Relaxed point defects in HgZn3Te4 (Pmn21)

Each is one defect in a periodic cell, named by the atoms that it adds and removes. Nearby atoms may have rearranged, and its site needn't be the most stable one. Unless it was free, the lattice is the bulk crystal's, which may come from another functional.

One Te vacancy (Hg6Te23Zn18, charge -1, atomic moments summing to 0.6 μB), relaxed in r2SCAN+rVV10:
47
Lattice="0 7.5489 -7.1925 8.7195 0 -7.1925 -8.7195 -7.5489 -7.1925" pbc="T T T"
Te -0.052 -1.17 -18.766
Zn -0.091 1.356 -17.869
Te -0.013 -6.112 -15.369
Te 6.475 4.975 -15.389
Te -2.064 -2.383 -15.31
Te 2.084 -2.405 -15.279
Te 0.04 1.176 -15.265
Te -4.386 1.248 -15.206
Te 4.35 1.243 -15.189
Zn -4.296 -1.347 -14.497
Zn -2.11 2.429 -14.503
Zn -2.163 -4.829 -14.429
Zn 2.136 2.551 -14.435
Hg 0.698 -1.1 -12.582
Te 1.98 -4.925 -11.84
Te 4.516 -1.386 -11.831
Te -4.462 -1.331 -11.822
Te -2.053 2.416 -11.833
Te 1.926 2.463 -11.809
Te 6.643 2.57 -11.814
Te 4.376 6.189 -11.811
Te -2.039 -4.733 -11.749
Zn 2.428 -2.58 -10.863
Zn 2.237 4.894 -10.88
Hg -4.333 -6.202 -10.835
Zn -2.168 -2.178 -10.798
Zn -0.878 0.203 -10.777
Hg -4.456 1.342 -10.819
Hg 4.271 1.352 -10.831
Zn -6.621 -2.487 -10.739
Zn 6.503 5.013 -10.732
Te -0.031 1.318 -8.383
Te 2.237 -2.521 -8.254
Te -2.238 -2.596 -8.177
Te 2.287 4.958 -8.226
Te 4.422 1.265 -7.989
Zn -6.512 -4.891 -7.32
Zn -4.382 -1.351 -7.317
Zn 4.365 -1.29 -7.273
Zn -2.149 2.483 -7.274
Zn 2.178 2.489 -7.299
Hg 0.048 6.339 -7.176
Hg -0.046 -1.159 -7.089
Te 2.041 2.607 -4.636
Te 0.05 -1.267 -4.318
Zn -2.097 -2.663 -3.619
Zn -0.015 1.3 -3.609

One Zn vacancy (Hg6Te24Zn17, charge -2), relaxed in r2SCAN+rVV10:
47
Lattice="0 7.5489 -7.1925 8.7195 0 -7.1925 -8.7195 -7.5489 -7.1925" pbc="T T T"
Te -0.001 -1.241 -18.719
Zn 0.064 1.336 -17.98
Te 6.487 5.017 -15.359
Te 0.123 -6.024 -15.308
Te -2.247 -2.553 -15.346
Te 0.013 1.394 -15.342
Te 4.383 1.253 -15.144
Te -4.479 1.317 -15.039
Zn -2.113 -5.052 -14.441
Hg 0.175 -1.302 -14.411
Zn -4.292 -1.199 -14.421
Zn -2.228 2.455 -14.429
Zn 2.197 2.537 -14.398
Te 2.033 -4.994 -11.971
Te -2.088 -5.023 -11.771
Te -4.353 -1.394 -11.762
Te 4.337 -1.427 -11.785
Te -2.115 2.523 -11.756
Te 6.63 2.538 -11.75
Te 2.071 2.554 -11.752
Te 4.348 6.154 -11.748
Te 0.006 -1.263 -11.551
Zn 2.15 -2.67 -10.824
Zn -2.193 -2.561 -10.812
Hg -4.553 1.299 -10.776
Zn -0.036 1.27 -10.797
Zn 2.17 4.998 -10.762
Zn 6.525 5.005 -10.784
Zn -6.526 -2.509 -10.713
Hg 4.339 1.19 -10.733
Hg -4.34 -6.301 -10.591
Te -2.273 -2.573 -8.165
Te 2.296 -2.561 -8.169
Te 0.003 1.402 -8.156
Te -6.382 -2.747 -8.125
Te 2.295 5.017 -8.132
Te 4.357 1.249 -7.926
Zn -4.424 -1.307 -7.266
Zn 4.387 -1.296 -7.192
Zn -2.169 2.561 -7.193
Zn 2.177 2.571 -7.161
Hg 0.023 6.491 -7.164
Hg -0.006 -1.267 -7.137
Te 2.082 2.559 -4.544
Te -0.01 -1.243 -4.324
Zn -2.21 -2.565 -3.622
Zn -0.022 1.294 -3.493

One interstitial Zn atom (Hg6Te24Zn19, charge +2), loosely relaxed in r2SCAN+rVV10:
49
Lattice="0 7.5489 -7.1925 8.7195 0 -7.1925 -8.7195 -7.5489 -7.1925" pbc="T T T"
Te -0.01 -1.284 -18.752
Zn -0.038 1.18 -17.964
Te -0.029 -6.134 -15.367
Te -2.252 -2.511 -15.367
Te 2.306 -2.471 -15.365
Te 0.057 1.389 -15.373
Te 6.467 5.04 -15.362
Te -4.331 1.33 -15.3
Te 4.389 1.31 -14.877
Zn -4.339 -1.214 -14.525
Zn -2.038 2.644 -14.516
Zn -2.171 -4.954 -14.406
Hg 0.005 -1.235 -14.313
Zn 2.135 2.625 -14.349
Zn -4.354 1.884 -12.771
Te -4.351 -1.458 -11.853
Te -2.012 -4.964 -11.756
Te 2.052 -4.967 -11.793
Te -2.054 2.591 -11.799
Te 4.35 6.06 -11.767
Te 4.351 -1.384 -11.704
Te 6.611 2.543 -11.742
Te 2.032 2.575 -11.733
Te 0.014 -1.279 -11.529
Hg -4.393 -6.328 -11.268
Zn -6.555 -2.52 -10.788
Zn -2.171 -2.531 -10.77
Zn 2.203 -2.52 -10.752
Zn 0.02 1.212 -10.759
Zn 2.12 5.018 -10.782
Zn 6.536 4.981 -10.792
Hg 4.304 1.274 -10.707
Hg -4.422 0.8 -10.298
Te -2.249 -2.454 -8.165
Te 0.012 1.435 -8.166
Te 2.29 5.034 -8.169
Te 2.291 -2.523 -8.145
Te 4.373 1.275 -7.917
Zn -6.626 -4.918 -7.324
Zn 4.387 -1.27 -7.206
Zn -2.075 2.638 -7.168
Zn 2.192 2.586 -7.225
Hg 0.026 6.338 -7.161
Zn -4.336 -1.298 -7.109
Hg 0.054 -1.176 -7.122
Te 2.004 2.607 -4.588
Te -0.018 -1.235 -4.344
Zn -2.203 -2.489 -3.586
Zn -0.045 1.275 -3.595

One interstitial Zn atom (Hg6Te24Zn19, charge +1, atomic moments summing to 0.6 μB), relaxed in r2SCAN+rVV10:
49
Lattice="0 7.5489 -7.1925 8.7195 0 -7.1925 -8.7195 -7.5489 -7.1925" pbc="T T T"
Te 0 -1.286 -18.761
Zn 0.084 1.196 -18.007
Te -0.049 -6.155 -15.392
Te -2.241 -2.52 -15.366
Te 2.295 -2.465 -15.401
Te 0.078 1.394 -15.411
Te 6.446 5.022 -15.355
Te -4.335 1.319 -15.17
Te 4.382 1.274 -14.794
Zn -2.027 2.668 -14.585
Zn -4.345 -1.262 -14.495
Zn -2.165 -4.96 -14.385
Hg 0.013 -1.218 -14.316
Zn 2.149 2.608 -14.341
Zn -4.347 1.853 -12.55
Te 1.962 -4.837 -11.905
Te -4.374 -1.689 -11.914
Te -1.949 2.741 -11.932
Te -1.973 -5.015 -11.742
Te 4.334 -1.377 -11.683
Te 2.049 2.584 -11.718
Te 6.622 2.568 -11.728
Te 4.35 6.092 -11.748
Te -0.024 -1.202 -11.53
Hg -4.353 -6.3 -11.12
Zn -6.575 -2.576 -10.822
Zn -2.165 -2.559 -10.833
Zn 2.149 -2.475 -10.752
Zn -0.047 1.308 -10.786
Zn 2.116 5.027 -10.797
Zn 6.539 5 -10.782
Hg 4.322 1.289 -10.702
Hg -4.303 0.733 -10.279
Te -2.269 -2.436 -8.225
Te -0.003 1.439 -8.173
Te 2.276 5.024 -8.189
Te 2.285 -2.526 -8.141
Te 4.373 1.281 -7.902
Zn -6.648 -4.908 -7.366
Zn 4.379 -1.26 -7.19
Zn -2.106 2.609 -7.155
Zn 2.182 2.583 -7.221
Hg 0.012 6.324 -7.167
Zn -4.346 -1.319 -7.096
Hg 0.023 -1.189 -7.139
Te 2.012 2.541 -4.581
Te -0.024 -1.221 -4.354
Zn -2.203 -2.462 -3.579
Zn -0.053 1.268 -3.609

Te in place of one Zn atom (Hg6Te25Zn17, charge +1, atomic moments summing to 0.6 μB), relaxed in r2SCAN+rVV10:
48
Lattice="0 7.5489 -7.1925 8.7195 0 -7.1925 -8.7195 -7.5489 -7.1925" pbc="T T T"
Te -0.032 -1.726 -18.838
Te -0.051 1.242 -18.607
Te -2.256 -2.504 -15.368
Te 6.415 4.972 -15.366
Te 2.298 -2.515 -15.346
Te 0.011 1.43 -15.317
Te 0.009 -6.148 -15.245
Te -4.322 1.255 -15.11
Te 4.373 1.261 -15.06
Zn -2.224 -4.96 -14.476
Zn -4.344 -1.275 -14.389
Zn -2.151 2.579 -14.399
Zn 2.183 2.571 -14.388
Hg 0.024 -1.19 -14.339
Te -2.456 -4.814 -11.827
Te 2.385 -4.779 -11.796
Te -4.379 -1.339 -11.758
Te 2.074 2.548 -11.761
Te -2.028 2.573 -11.766
Te 4.34 6.075 -11.801
Te 4.371 -1.412 -11.746
Te 6.623 2.455 -11.724
Te -0.018 -1.228 -11.535
Hg 4.319 1.205 -10.77
Zn 0.007 1.292 -10.763
Zn 6.391 4.867 -10.769
Zn 2.16 4.973 -10.793
Hg -4.512 -6.497 -10.672
Zn -6.435 -2.602 -10.748
Zn -2.213 -2.403 -10.715
Zn 2.164 -2.392 -10.713
Hg -4.196 1.224 -10.625
Te 2.337 4.966 -8.17
Te -2.243 -2.503 -8.12
Te 2.264 -2.521 -8.116
Te 0.008 1.417 -8.145
Te 4.347 1.245 -7.968
Hg 0.019 6.221 -7.258
Zn -6.484 -4.96 -7.239
Zn -4.34 -1.276 -7.168
Zn 4.376 -1.265 -7.227
Zn -2.149 2.542 -7.163
Zn 2.19 2.53 -7.179
Hg 0.028 -1.182 -7.055
Te 2.08 2.533 -4.542
Te 0.002 -1.234 -4.267
Zn -2.189 -2.543 -3.594
Zn 0.001 1.289 -3.495

Hg in place of one Te atom (Hg7Te23Zn18, charge +1, atomic moments summing to 0.5 μB), loosely relaxed in r2SCAN+rVV10:
48
Lattice="0 7.5489 -7.1925 8.7195 0 -7.1925 -8.7195 -7.5489 -7.1925" pbc="T T T"
Te 0.017 -1.227 -18.77
Zn -0.143 1.197 -17.846
Te -0.013 -6.15 -15.411
Te -2.279 -2.525 -15.376
Te 6.454 4.993 -15.356
Te 0 1.407 -15.282
Te -4.361 1.272 -15.151
Te 4.386 1.247 -14.994
Zn -2.154 -4.987 -14.458
Zn -4.358 -1.256 -14.416
Hg 0.02 -1.281 -14.365
Zn -2.197 2.562 -14.364
Zn 2.196 2.531 -14.337
Hg 2.083 -4.959 -11.923
Te -1.997 -4.938 -11.807
Te 4.376 -1.495 -11.764
Te -4.378 -1.345 -11.786
Te 6.654 2.542 -11.751
Te 4.369 6.131 -11.757
Te -2.15 2.476 -11.723
Te 2.062 2.538 -11.718
Te 0.003 -1.32 -11.552
Zn -6.527 -2.546 -10.863
Hg -4.3 -6.32 -10.783
Zn -2.234 -2.522 -10.789
Zn -0.023 1.233 -10.778
Hg 4.352 1.201 -10.756
Zn 2.178 4.998 -10.782
Zn 6.533 5 -10.811
Zn 2.207 -2.383 -10.656
Hg -4.464 1.23 -10.578
Te -6.43 -2.512 -8.233
Te -2.27 -2.548 -8.167
Te 0.016 1.399 -8.162
Te 2.295 4.991 -8.159
Te 2.279 -2.566 -8.091
Te 4.388 1.241 -7.95
Zn -6.573 -4.962 -7.35
Zn -4.357 -1.315 -7.199
Zn 4.395 -1.282 -7.188
Zn 2.209 2.54 -7.216
Zn -2.129 2.564 -7.184
Hg 0.015 6.327 -7.203
Hg -0.022 -1.213 -7.123
Te 2.116 2.54 -4.587
Te -0.007 -1.282 -4.336
Zn -2.163 -2.615 -3.59
Zn 0.015 1.259 -3.642

Hg in place of one Te atom (Hg7Te23Zn18, charge -3, atomic moments summing to 0.5 μB), relaxed in r2SCAN+rVV10:
48
Lattice="0 7.5489 -7.1925 8.7195 0 -7.1925 -8.7195 -7.5489 -7.1925" pbc="T T T"
Te -0.024 -1.259 -18.773
Zn -0.102 1.317 -18.289
Hg 0.054 2.129 -15.945
Te -0.06 -6.088 -15.361
Te 2.105 -2.355 -15.344
Te -2.058 -2.326 -15.33
Te 6.456 4.997 -15.347
Te -4.502 1.195 -15.133
Te 4.496 1.186 -15.11
Zn -2.249 -4.786 -14.551
Zn -4.295 -1.353 -14.422
Zn 2.134 2.161 -14.397
Zn -1.953 1.636 -14.333
Hg 0.335 0.085 -14.008
Te 2.103 -4.992 -11.907
Te -2.207 -4.95 -11.931
Te 4.33 -1.484 -11.78
Te -4.339 -1.419 -11.753
Te 4.339 6.122 -11.761
Te -2.061 2.489 -11.69
Te 2.036 2.535 -11.721
Te 6.589 2.554 -11.736
Te -0.018 -1.364 -11.416
Hg 4.262 1.147 -10.765
Zn 2.167 4.958 -10.756
Hg -4.334 -6.343 -10.712
Zn -2.206 -2.601 -10.654
Zn 2.151 -2.626 -10.69
Zn -6.52 -2.507 -10.741
Hg -4.404 1.243 -10.732
Zn -0.023 1.177 -10.674
Zn 6.492 5.008 -10.716
Te -2.325 -2.883 -8.052
Te 2.388 -2.697 -8.059
Te 2.299 4.936 -8.127
Te 0.047 1.277 -8.05
Te 4.376 1.28 -7.954
Zn -6.56 -4.824 -7.34
Zn -4.333 -1.402 -7.285
Hg -0.042 -1.499 -7.203
Zn 4.368 -1.253 -7.206
Zn -2.1 2.53 -7.188
Hg 0.03 6.357 -7.175
Zn 2.185 2.497 -7.145
Te 2.066 2.568 -4.521
Te -0.015 -1.272 -4.326
Zn -2.218 -2.595 -3.596
Zn -0.043 1.28 -3.595

Zn in place of one Te atom (Hg6Te23Zn19, charge +2), relaxed in r2SCAN+rVV10:
48
Lattice="0 7.5489 -7.1925 8.7195 0 -7.1925 -8.7195 -7.5489 -7.1925" pbc="T T T"
Te -0.012 -1.313 -18.734
Zn -0.023 1.236 -18.646
Te 0.005 -6.118 -15.365
Te -2.289 -2.476 -15.412
Te 2.3 -2.468 -15.389
Te 6.45 4.998 -15.36
Te -4.358 1.259 -15.206
Te 4.443 1.169 -15.138
Zn -2.173 -4.95 -14.448
Zn -4.383 -1.258 -14.405
Hg -0.009 -1.325 -14.325
Zn -0.002 1.414 -14.272
Zn -2.372 2.613 -14.293
Zn 2.498 2.631 -14.283
Te -2.158 -4.979 -11.8
Te 2.137 -4.985 -11.819
Te -4.352 -1.429 -11.788
Te 4.369 -1.434 -11.758
Te 6.611 2.53 -11.769
Te 4.32 6.106 -11.808
Te -2.103 2.537 -11.714
Te 2.064 2.529 -11.739
Te 0.006 -1.252 -11.52
Zn 6.471 4.983 -10.857
Hg -4.442 -6.381 -10.825
Zn -6.52 -2.558 -10.829
Zn 2.191 -2.561 -10.822
Zn -2.191 -2.549 -10.813
Zn 2.144 5.015 -10.806
Hg -4.402 1.149 -10.736
Hg 4.372 1.184 -10.731
Zn -0.03 1.26 -10.738
Te -2.193 -2.603 -8.184
Te 2.246 -2.603 -8.19
Te 2.289 5 -8.182
Te 0.023 1.405 -8.143
Te 4.368 1.243 -7.951
Zn -6.53 -4.938 -7.276
Zn -4.291 -1.353 -7.172
Zn 4.358 -1.301 -7.239
Zn -2.136 2.564 -7.198
Zn 2.21 2.564 -7.216
Hg 0.018 6.321 -7.183
Hg 0.033 -1.202 -7.098
Te 2.059 2.562 -4.595
Te -0.011 -1.234 -4.327
Zn -2.178 -2.519 -3.589
Zn -0.017 1.304 -3.608
